Relaxed point defects in Ni2RhP (Cmcm)

Each is one defect in a periodic cell, named by the atoms that it adds and removes. Nearby atoms may have rearranged, and its site needn't be the most stable one. Unless it was free, the lattice is the bulk crystal's, which may come from another functional.

One interstitial He atom (HeNi12P6Rh6), relaxed in r2SCAN with the lattice free:
25
Lattice="-0.0006 -8.0615 0.031 5.2341 12.0924 -0.0444 0.0022 -0.0256 6.7207" pbc="T T T"
He 3 3.969 0.024
Ni 1.608 -2.817 0.428
Ni 3.463 1.156 0.43
Ni 5.194 5.128 0.412
Rh 0.006 -4.547 1.727
Rh 1.733 -0.511 1.716
P 1.759 1.861 1.717
P 3.493 5.916 1.681
P 5.202 9.922 1.673
Rh 3.566 3.508 2.056
Ni 0.067 -6.902 3.009
Ni 1.737 -2.906 2.972
Ni 3.488 1.085 3.026
Ni 3.489 6.83 3.724
Ni 0.069 -1.304 3.803
Ni 1.735 2.76 3.805
Rh 3.56 4.408 4.7
P 5.201 6.055 5.047
Rh 0.005 -3.658 5.082
P 1.76 -2.005 5.062
Rh 1.735 0.365 5.063
P 3.492 2.003 5.069
Ni 1.61 2.673 6.346
Ni 3.466 6.761 6.32
Ni 5.196 10.852 6.308
